Relaxed structures from a DFT study of the reaction O-H* + Hf(OiPr)4 → O-Hf(OiPr)3* + iPrOH (first ligand exchange) on α-cristobalite SiO2(101) with 4.9 single silanols per nm²

They can include metastable forms and reference structures, such as a clean host or a free molecule. Learned potentials proposed many of the starting structures, and made any amorphous part.

A slab (C12H44HfO68Si32), relaxed in r2SCAN+rVV10 with the first 40 atoms held:
157
Lattice="12.8567 0 0 -2.0524 12.6918 0 0 0 27.5" pbc="T T F"
H 7.08 2.814 6
H 3.353 5.987 6
H -0.375 9.16 6
H 8.755 12.333 6
H 1.73 0.184 6.474
H 10.859 3.357 6.474
H 7.132 6.53 6.474
H 3.405 9.703 6.474
O 5.86 1.102 7.332
O 2.133 4.275 7.332
O 11.262 7.448 7.332
O 7.535 10.621 7.332
Si 6.589 2.542 7.355
Si 2.862 5.715 7.355
Si -0.866 8.888 7.355
Si 8.264 12.061 7.355
Si 2.254 0.294 7.843
O 9.266 0.518 7.774
Si 11.383 3.467 7.843
O 5.539 3.691 7.774
Si 7.656 6.64 7.843
O 1.812 6.864 7.774
Si 3.929 9.813 7.843
O 10.942 10.037 7.774
O 0 2.816 7.898
O 9.129 5.989 7.898
O 5.402 9.162 7.898
O 1.675 12.335 7.898
Si 5.232 0.017 8.345
O 2.383 1.84 8.29
Si 1.505 3.19 8.345
O 11.512 5.013 8.29
Si 10.634 6.363 8.345
O 7.785 8.186 8.29
Si 6.907 9.536 8.345
O 4.058 11.358 8.29
O 7.806 2.577 8.414
O 4.078 5.75 8.414
O 0.351 8.923 8.414
O 9.48 12.096 8.414
Si 5.381 4.896 8.849
Si 9.107 1.72 8.853
O 10.408 2.676 8.864
O 6.681 5.851 8.862
Si 1.649 8.066 8.855
O 2.954 9.018 8.863
Si 10.774 11.236 8.85
O -0.776 12.188 8.866
O 5.237 0.64 9.831
O 1.535 3.798 9.843
O 10.664 7.006 9.822
O 6.94 10.186 9.819
O 10.519 10.654 10.333
O 8.925 1.157 10.359
O 5.21 4.337 10.353
O 1.457 7.497 10.355
O 9.22 5.322 11.223
O 5.464 8.528 11.216
Si 4.569 0.408 11.283
O 0.078 2.136 11.27
Si 0.879 3.545 11.294
Si 9.997 6.744 11.26
Si 6.268 9.933 11.255
O 1.714 11.697 11.277
O 3.6 1.651 11.62
O -0.131 4.766 11.622
O 8.964 7.935 11.601
O 5.253 11.143 11.592
Si 9.409 1.362 11.892
Si 5.677 4.567 11.885
Si 1.929 7.711 11.891
Si 11.049 10.822 11.853
O -0.342 10.175 11.978
O 10.868 0.733 12.148
O 3.405 7.096 12.125
O 7.143 3.948 12.159
O 9.518 2.923 12.289
O 5.8 6.134 12.266
O 2.048 9.27 12.286
O -1.672 12.381 12.254
O 5.758 0.42 12.382
Si 12.425 1.075 12.392
Si 8.696 4.309 12.38
O 11.156 6.755 12.387
Si 4.943 7.498 12.361
O 7.423 9.932 12.386
Si 1.162 10.628 12.379
O 2.01 3.541 12.451
Si 8.738 9.06 12.746
Si 5.036 12.28 12.72
O 8.344 0.59 12.839
Si 3.384 2.749 12.798
O 4.611 3.809 12.824
Si -0.374 5.902 12.75
O 0.889 6.909 12.84
O 10.016 10.045 12.833
O 8.934 5.02 13.832
O 5.136 8.222 13.815
O 1.222 11.287 13.836
O -0.205 1.721 13.871
H 6.045 8.241 14.148
H 4.667 10.544 14.094
O 3.178 2.065 14.244
H 9.844 4.982 14.161
O -0.731 5.2 14.178
O 8.382 8.333 14.161
O 4.841 11.498 14.155
H 0.672 1.593 14.255
H 8.696 7.429 14.279
H -0.307 4.358 14.373
H 1.866 10.962 14.525
H 3.933 1.588 14.648
H 6.03 2.926 14.628
H 7.515 11.228 14.835
H 8.183 1.83 15.174
H 9.918 0.131 15.514
O 5.622 1.106 15.452
H 2.149 8.631 15.452
C 6.149 2.429 15.597
O 2.896 10.512 15.675
C 7.927 11.75 15.702
H 8.979 11.476 15.802
C 7.63 2.385 15.935
H 8.037 3.396 15.983
C 2.341 9.337 16.272
H 0.336 10.137 16.255
Hf 3.985 12.068 16.327
H 4.293 3.2 16.396
H 6.816 9.325 16.395
C 5.354 3.187 16.647
H 5.705 4.218 16.72
H 4.283 8.501 16.696
O 5.804 11.762 16.831
H 7.793 1.9 16.903
C 1.028 9.672 16.959
C 7.152 11.373 16.956
C 3.353 8.721 17.221
C 7.225 9.883 17.241
H 0.563 8.768 17.355
H 8.258 9.564 17.386
H 5.475 2.708 17.622
H 2.97 7.792 17.648
H 1.206 10.368 17.782
H 7.574 11.92 17.812
H 3.565 9.412 18.043
H 6.649 9.634 18.134
O 3.182 12.296 18.053
H 3.005 0.199 19.321
H 4.097 1.586 19.428
C 3.043 12.37 19.448
H 6.608 1.185 19.721
C 3.915 0.572 19.792
H 2.835 11.355 19.822
H 5.171 12.218 19.768
C 6.394 0.17 20.066
H 3.759 0.612 20.872
H 6.33 0.181 21.156

A slab (C9H36HfO67Si32), relaxed in r2SCAN+rVV10 with the first 40 atoms held:
145
Lattice="12.8567 0 0 -2.0524 12.6918 0 0 0 27.5" pbc="T T F"
H 7.08 2.814 6
H 3.353 5.987 6
H -0.375 9.16 6
H 8.755 12.333 6
H 1.73 0.184 6.474
H 10.859 3.357 6.474
H 7.132 6.53 6.474
H 3.405 9.703 6.474
O 5.86 1.102 7.332
O 2.133 4.275 7.332
O 11.262 7.448 7.332
O 7.535 10.621 7.332
Si 6.589 2.542 7.355
Si 2.862 5.715 7.355
Si -0.866 8.888 7.355
Si 8.264 12.061 7.355
Si 2.254 0.295 7.843
O 9.267 0.518 7.773
Si 11.383 3.467 7.843
O 5.539 3.691 7.773
Si 7.656 6.64 7.843
O 1.812 6.864 7.773
Si 3.929 9.813 7.843
O 10.941 10.037 7.773
O 0 2.816 7.898
O 9.129 5.989 7.898
O 5.402 9.162 7.898
O 1.675 12.335 7.898
Si 5.232 0.017 8.345
O 2.383 1.84 8.29
Si 1.505 3.19 8.345
O 11.512 5.013 8.29
Si 10.634 6.363 8.345
O 7.785 8.186 8.29
Si 6.907 9.536 8.345
O 4.058 11.358 8.29
O 7.806 2.577 8.414
O 4.078 5.75 8.414
O 0.351 8.923 8.414
O 9.481 12.096 8.414
Si 9.106 1.719 8.853
O 10.407 2.676 8.864
Si 5.379 4.892 8.85
O 6.68 5.85 8.863
Si 1.651 8.063 8.852
O 2.952 9.021 8.863
Si 10.78 11.237 8.853
O -0.776 12.195 8.863
O 5.224 0.683 9.814
O 1.519 3.831 9.824
O 10.652 7.001 9.826
O 6.919 10.189 9.822
O 5.206 4.31 10.346
O 1.471 7.462 10.34
O 10.588 10.658 10.349
O 8.926 1.145 10.356
O 5.465 8.534 11.236
O 1.721 11.728 11.233
Si 4.546 0.456 11.259
O 0.05 2.188 11.252
Si 0.843 3.601 11.265
O 9.193 5.356 11.262
Si 9.983 6.771 11.27
Si 6.256 9.944 11.266
O 3.549 1.669 11.627
O -0.169 4.82 11.589
O 8.969 7.984 11.598
O 5.235 11.147 11.624
Si 9.403 1.361 11.89
Si 5.672 4.543 11.88
Si 1.942 7.707 11.873
Si 11.081 10.871 11.879
O 3.412 7.094 12.147
O -0.31 10.253 12.117
O 10.867 0.749 12.159
O 7.136 3.924 12.162
O 5.803 6.113 12.225
O 2.064 9.277 12.193
O -1.662 12.442 12.237
O 5.748 0.49 12.348
O 9.512 2.927 12.263
Si 12.419 1.126 12.383
O 1.991 3.627 12.401
Si 8.683 4.305 12.393
O 11.141 6.797 12.4
Si 4.959 7.48 12.368
O 7.421 9.97 12.389
Si 1.24 10.659 12.369
Si -0.386 5.939 12.741
Si 8.746 9.11 12.743
Si 4.997 12.312 12.713
O 8.341 0.58 12.839
Si 3.328 2.795 12.783
O 4.606 3.792 12.831
O 0.884 6.936 12.83
O 10.019 10.101 12.834
O 5.199 8.146 13.835
O 1.549 11.29 13.798
O -0.197 1.784 13.855
O 8.917 4.967 13.866
H 6.115 8.151 14.147
H 0.708 1.74 14.195
O 3.018 2.15 14.228
H 9.832 4.946 14.181
O -0.732 5.22 14.163
O 8.387 8.396 14.165
O 4.591 11.647 14.164
H -0.289 4.389 14.361
H 8.792 7.542 14.35
H 4.944 10.796 14.459
H 6.595 2.034 14.587
H 3.777 1.774 14.752
H -1.026 12.001 14.926
H 2.982 7.957 15.253
Hf 2.514 11.783 15.447
O 5.064 1.015 15.492
H 4.945 3.671 15.483
C 6.184 1.897 15.598
H -0.982 10.359 15.578
H 1.5 8.74 15.841
C -1.211 11.399 15.819
H 7.587 0.325 16.113
C 5.719 3.245 16.12
H 6.557 3.944 16.146
C 2.43 8.253 16.147
H 10.585 11.471 16.069
O 3.594 10.356 16.22
H 1.627 1.29 16.452
C 7.248 1.289 16.495
H 8.114 1.951 16.557
H 5.146 8.21 16.575
O 1.017 11.756 16.626
H 2.169 7.354 16.709
C 3.281 9.196 16.985
C -0.347 11.893 16.967
H 5.319 3.137 17.131
C 1.422 0.653 17.316
C 4.574 8.547 17.442
H 6.849 1.148 17.503
H 0.379 0.785 17.609
H 2.705 9.515 17.865
H -0.528 11.268 17.851
H 5.179 9.257 18.007
H 2.061 0.981 18.137
H 4.369 7.683 18.077

A slab (C9H36HfO67Si32), relaxed in r2SCAN+rVV10 with the first 40 atoms held:
145
Lattice="12.8567 0 0 -2.0524 12.6918 0 0 0 27.5" pbc="T T F"
H 7.08 2.814 6
H 3.353 5.987 6
H -0.375 9.16 6
H 8.755 12.333 6
H 1.73 0.184 6.474
H 10.859 3.357 6.474
H 7.132 6.53 6.474
H 3.405 9.703 6.474
O 5.86 1.102 7.332
O 2.133 4.275 7.332
O 11.262 7.448 7.332
O 7.535 10.621 7.332
Si 6.589 2.542 7.355
Si 2.862 5.715 7.355
Si -0.866 8.888 7.355
Si 8.264 12.061 7.355
Si 2.254 0.295 7.843
O 9.267 0.518 7.773
Si 11.383 3.467 7.843
O 5.539 3.691 7.773
Si 7.656 6.64 7.843
O 1.812 6.864 7.773
Si 3.929 9.813 7.843
O 10.941 10.037 7.773
O 0 2.816 7.898
O 9.129 5.989 7.898
O 5.402 9.162 7.898
O 1.675 12.335 7.898
Si 5.232 0.017 8.345
O 2.383 1.84 8.29
Si 1.505 3.19 8.345
O 11.512 5.013 8.29
Si 10.634 6.363 8.345
O 7.785 8.186 8.29
Si 6.907 9.536 8.345
O 4.058 11.358 8.29
O 7.806 2.577 8.414
O 4.078 5.75 8.414
O 0.351 8.923 8.414
O 9.481 12.096 8.414
Si 9.105 1.719 8.853
O 10.407 2.675 8.865
Si 5.379 4.893 8.851
O 6.68 5.85 8.863
Si 1.651 8.063 8.851
O 2.952 9.021 8.863
Si 10.78 11.238 8.853
O -0.776 12.195 8.863
O 5.228 0.69 9.811
O 1.518 3.825 9.826
O 10.651 6.999 9.827
O 6.921 10.187 9.822
O 5.206 4.314 10.348
O 1.472 7.456 10.338
O 10.585 10.662 10.349
O 8.921 1.142 10.355
O 5.477 8.52 11.235
O 1.725 11.719 11.199
Si 4.547 0.449 11.253
O 0.052 2.178 11.259
Si 0.846 3.592 11.27
O 9.204 5.344 11.264
Si 9.987 6.763 11.272
Si 6.262 9.934 11.267
O 3.547 1.655 11.636
O -0.166 4.81 11.595
O 8.97 7.973 11.606
O 5.234 11.129 11.627
Si 9.4 1.35 11.89
Si 5.675 4.537 11.882
Si 1.946 7.701 11.869
Si 11.084 10.866 11.879
O 3.416 7.091 12.143
O -0.304 10.248 12.103
O 10.866 0.735 12.15
O 7.14 3.919 12.158
O 5.805 6.106 12.241
O 2.069 9.272 12.182
O 5.746 0.473 12.347
O 9.511 2.913 12.269
Si 1.247 10.657 12.343
O -1.661 12.434 12.254
Si 12.415 1.117 12.388
O 1.995 3.618 12.403
Si 8.688 4.296 12.394
O 11.147 6.793 12.4
Si 4.963 7.475 12.37
O 7.428 9.965 12.388
Si -0.381 5.935 12.744
Si 8.751 9.103 12.747
Si 4.994 12.296 12.713
O 8.339 0.563 12.837
Si 3.331 2.786 12.789
O 4.611 3.781 12.829
O 0.89 6.931 12.828
O 10.029 10.089 12.835
O 5.199 8.153 13.834
O 1.565 11.306 13.761
O -0.22 1.777 13.861
O 8.92 4.958 13.866
H 0.672 1.714 14.23
O 3.027 2.151 14.238
H 9.834 4.938 14.184
O -0.727 5.223 14.168
H 6.111 8.136 14.157
O 8.389 8.4 14.172
O 4.586 11.625 14.164
H -0.28 4.395 14.374
H 8.814 7.561 14.378
H 4.941 10.766 14.429
H 6.618 2.064 14.547
H 3.795 1.808 14.771
H -0.651 12.316 15.043
H 2.977 8.045 15.224
Hf 2.483 11.845 15.421
O 5.102 1.056 15.487
H 4.987 3.706 15.474
C 6.228 1.932 15.567
H -0.824 9.965 15.724
H 1.44 8.752 15.769
H 7.63 0.354 16.062
C 5.779 3.285 16.094
H 6.619 3.983 16.091
C 2.371 8.284 16.101
H 10.54 10.823 16.125
C -0.55 12.068 16.112
O 3.44 10.426 16.328
C 7.309 1.324 16.443
C -1.252 10.745 16.357
O 0.832 11.937 16.399
H 8.181 1.979 16.478
H 2.117 7.353 16.611
H 5.064 8.328 16.647
H 12.729 0.668 16.697
H 1.472 1.436 16.746
C 0.925 0.511 16.939
C 3.144 9.217 17.019
H 5.408 3.185 17.116
H -1.14 10.447 17.402
H 6.935 1.195 17.462
C 4.442 8.598 17.503
H 2.517 9.471 17.886
H 1.01 0.279 18.003
H 4.245 7.694 18.084
H 4.992 9.3 18.13

A slab (C9H36HfO67Si32), relaxed in r2SCAN+rVV10 with the first 40 atoms held:
145
Lattice="12.8567 0 0 -2.0524 12.6918 0 0 0 27.5" pbc="T T F"
H 7.08 2.814 6
H 3.353 5.987 6
H -0.375 9.16 6
H 8.755 12.333 6
H 1.73 0.184 6.474
H 10.859 3.357 6.474
H 7.132 6.53 6.474
H 3.405 9.703 6.474
O 5.86 1.102 7.332
O 2.133 4.275 7.332
O 11.262 7.448 7.332
O 7.535 10.621 7.332
Si 6.589 2.542 7.355
Si 2.862 5.715 7.355
Si -0.866 8.888 7.355
Si 8.264 12.061 7.355
Si 2.254 0.294 7.843
O 9.266 0.518 7.774
Si 11.383 3.467 7.843
O 5.539 3.691 7.774
Si 7.656 6.64 7.843
O 1.812 6.864 7.774
Si 3.929 9.813 7.843
O 10.942 10.037 7.774
O 0 2.816 7.898
O 9.129 5.989 7.898
O 5.402 9.162 7.898
O 1.675 12.335 7.898
Si 5.232 0.017 8.345
O 2.383 1.84 8.29
Si 1.505 3.19 8.345
O 11.512 5.013 8.29
Si 10.634 6.363 8.345
O 7.785 8.186 8.29
Si 6.907 9.536 8.345
O 4.058 11.358 8.29
O 7.806 2.577 8.414
O 4.078 5.75 8.414
O 0.351 8.923 8.414
O 9.48 12.096 8.414
Si 9.106 1.719 8.853
O 10.407 2.676 8.865
Si 5.379 4.892 8.851
O 6.679 5.85 8.863
Si 1.651 8.063 8.852
O 2.952 9.021 8.863
Si 10.781 11.238 8.854
O -0.776 12.195 8.863
O 5.223 0.682 9.814
O 1.52 3.835 9.822
O 10.651 7.002 9.826
O 6.917 10.189 9.822
O 5.205 4.309 10.347
O 1.472 7.459 10.339
O 8.929 1.143 10.356
O 10.593 10.659 10.35
O 5.46 8.542 11.245
O 1.72 11.735 11.245
Si 4.547 0.462 11.262
O 0.052 2.192 11.252
Si 0.843 3.607 11.263
O 9.187 5.365 11.265
Si 9.981 6.777 11.27
Si 6.254 9.95 11.269
O 3.552 1.677 11.626
O -0.172 4.824 11.585
O 8.971 7.994 11.597
O 5.237 11.156 11.626
Si 9.407 1.367 11.889
Si 5.671 4.545 11.879
Si 1.942 7.706 11.871
Si 11.085 10.875 11.881
O 3.411 7.093 12.148
O -0.307 10.257 12.126
O 10.871 0.756 12.163
O 7.135 3.924 12.162
O 5.805 6.117 12.218
O 2.065 9.277 12.185
O -1.658 12.447 12.236
O 5.751 0.5 12.35
O 9.516 2.934 12.253
Si 12.424 1.131 12.385
O 1.991 3.636 12.398
Si 8.681 4.309 12.391
O 11.139 6.801 12.401
Si 4.957 7.481 12.371
O 7.421 9.977 12.39
Si 1.244 10.659 12.377
Si -0.387 5.942 12.739
Si 8.747 9.119 12.743
Si 5 12.323 12.714
O 8.345 0.59 12.84
Si 3.326 2.802 12.781
O 4.604 3.799 12.833
O 0.882 6.939 12.828
O 10.02 10.109 12.836
O 5.197 8.136 13.843
O 1.561 11.275 13.811
O -0.189 1.788 13.856
O 8.914 4.961 13.868
H 0.72 1.753 14.189
O 3.008 2.156 14.224
H 9.829 4.941 14.184
O -0.732 5.22 14.16
H 6.113 8.146 14.152
O 8.389 8.404 14.164
O 4.596 11.664 14.168
H -0.291 4.387 14.355
H 8.801 7.555 14.354
H 4.97 10.829 14.482
H 6.599 2.042 14.63
H 3.762 1.777 14.751
H -1.024 11.983 14.951
H 3.019 7.952 15.381
O 5.049 1.018 15.497
H 4.93 3.68 15.478
Hf 2.523 11.783 15.458
C 6.163 1.904 15.631
H -0.973 10.344 15.609
C -1.203 11.384 15.847
H 1.552 8.725 16.022
C 5.681 3.251 16.142
H 10.595 11.454 16.104
H 7.55 0.333 16.182
H 6.518 3.949 16.202
O 3.635 10.389 16.247
C 2.506 8.265 16.294
H 1.65 1.28 16.472
C 7.204 1.298 16.554
H 8.07 1.958 16.638
H 5.235 8.275 16.591
O 1.028 11.747 16.64
H 2.295 7.38 16.897
C -0.333 11.883 16.988
H 5.245 3.138 17.138
C 3.378 9.249 17.059
C 1.437 0.644 17.335
C 4.703 8.636 17.473
H 0.392 0.779 17.62
H 6.78 1.158 17.552
H -0.508 11.261 17.876
H 5.324 9.374 17.981
H 2.838 9.586 17.956
H 4.545 7.793 18.149
H 2.071 0.97 18.161

A slab (C9H36HfO67Si32), relaxed in r2SCAN+rVV10 with the first 40 atoms held:
145
Lattice="12.8567 0 0 -2.0524 12.6918 0 0 0 27.5" pbc="T T F"
H 7.08 2.814 6
H 3.353 5.987 6
H -0.375 9.16 6
H 8.755 12.333 6
H 1.73 0.184 6.474
H 10.859 3.357 6.474
H 7.132 6.53 6.474
H 3.405 9.703 6.474
O 5.86 1.102 7.332
O 2.133 4.275 7.332
O 11.262 7.448 7.332
O 7.535 10.621 7.332
Si 6.589 2.542 7.355
Si 2.862 5.715 7.355
Si -0.866 8.888 7.355
Si 8.264 12.061 7.355
Si 2.254 0.295 7.843
O 9.267 0.518 7.773
Si 11.383 3.467 7.843
O 5.539 3.691 7.773
Si 7.656 6.64 7.843
O 1.812 6.864 7.773
Si 3.929 9.813 7.843
O 10.941 10.037 7.773
O 0 2.816 7.898
O 9.129 5.989 7.898
O 5.402 9.162 7.898
O 1.675 12.335 7.898
Si 5.232 0.017 8.345
O 2.383 1.84 8.29
Si 1.505 3.19 8.345
O 11.512 5.013 8.29
Si 10.634 6.363 8.345
O 7.785 8.186 8.29
Si 6.907 9.536 8.345
O 4.058 11.358 8.29
O 7.806 2.577 8.414
O 4.078 5.75 8.414
O 0.351 8.923 8.414
O 9.481 12.096 8.414
Si 9.101 1.719 8.85
Si 10.777 11.239 8.848
O 10.407 2.67 8.864
Si 5.38 4.893 8.855
O 6.681 5.849 8.862
Si 1.651 8.068 8.858
O 2.955 9.02 8.864
O -0.773 12.189 8.865
O 5.278 0.616 9.837
O 1.531 3.804 9.838
O 10.661 7.003 9.825
O 6.946 10.176 9.821
O 8.858 1.152 10.339
O 10.552 10.66 10.34
O 5.201 4.34 10.362
O 1.457 7.548 10.38
O 9.223 5.318 11.232
O 5.453 8.518 11.209
Si 6.25 9.93 11.247
Si 4.593 0.424 11.28
O 0.025 2.191 11.27
Si 0.876 3.568 11.293
Si 9.992 6.743 11.264
O 1.686 11.731 11.289
O 3.627 1.686 11.529
O -0.106 4.813 11.615
O 8.96 7.939 11.601
O 5.235 11.14 11.56
Si 9.359 1.336 11.866
Si 5.661 4.555 11.902
Si 1.912 7.75 11.924
Si 11.014 10.876 11.873
O 10.825 0.69 12.024
O -0.372 10.249 12.099
O 7.137 3.956 12.157
O 3.386 7.15 12.168
O 9.498 2.896 12.268
O 5.764 6.125 12.283
O -1.714 12.435 12.262
O 5.736 0.385 12.424
Si 12.345 1.12 12.366
O 2.026 3.546 12.429
Si 8.694 4.291 12.379
O 11.148 6.77 12.395
Si 4.941 7.507 12.374
O 2.01 9.314 12.353
O 7.393 9.921 12.391
Si 1.149 10.678 12.39
Si 8.718 9.064 12.741
Si 5.021 12.225 12.75
O 8.321 0.561 12.832
Si 3.386 2.718 12.763
O 4.607 3.784 12.848
Si -0.379 5.922 12.76
O 9.974 10.08 12.827
O 0.867 6.952 12.865
O 12.504 1.787 13.831
O 8.945 4.987 13.835
O 5.176 8.236 13.819
O 1.265 11.396 13.868
O 3.241 1.884 14.114
H 4.95 10.487 14.146
H 9.856 4.945 14.159
O -0.733 5.195 14.175
H 6.08 8.193 14.162
O 8.395 8.341 14.166
O 4.816 11.443 14.156
H 8.715 7.438 14.28
H -0.328 4.338 14.353
H 0.085 1.195 14.493
H 1.966 11.129 14.494
H 9.977 11.719 14.944
H -1.055 10.048 15.029
O -1.134 12.69 15.349
Hf 2.793 0.555 15.5
H 1.564 3.673 15.497
C 10.715 11.766 15.757
C -1.537 10.388 15.947
H 3.987 3.936 16.201
H 10.546 9.665 16.212
O 2.083 12.012 16.212
H 6.713 0.035 16.322
C 1.257 3.626 16.548
H 0.383 2.975 16.631
H 4.06 10.261 16.589
H -0.791 10.41 16.747
H 11.684 0.596 16.836
H 0.975 4.63 16.87
O 2.698 1.753 16.987
C 10.037 12.29 17.01
H 5.708 1.267 17.118
C 6.118 0.259 17.208
C 3.659 3.93 17.244
H 9.218 11.633 17.308
C 2.944 11.936 17.346
C 2.407 3.081 17.382
H 2.63 9.809 17.536
C 3.46 10.514 17.466
H 3.465 4.959 17.551
H 10.757 12.347 17.831
H 4.465 3.529 17.859
H 6.768 0.233 18.086
H 2.347 12.181 18.236
H 2.102 3.048 18.437
H 4.085 10.405 18.354
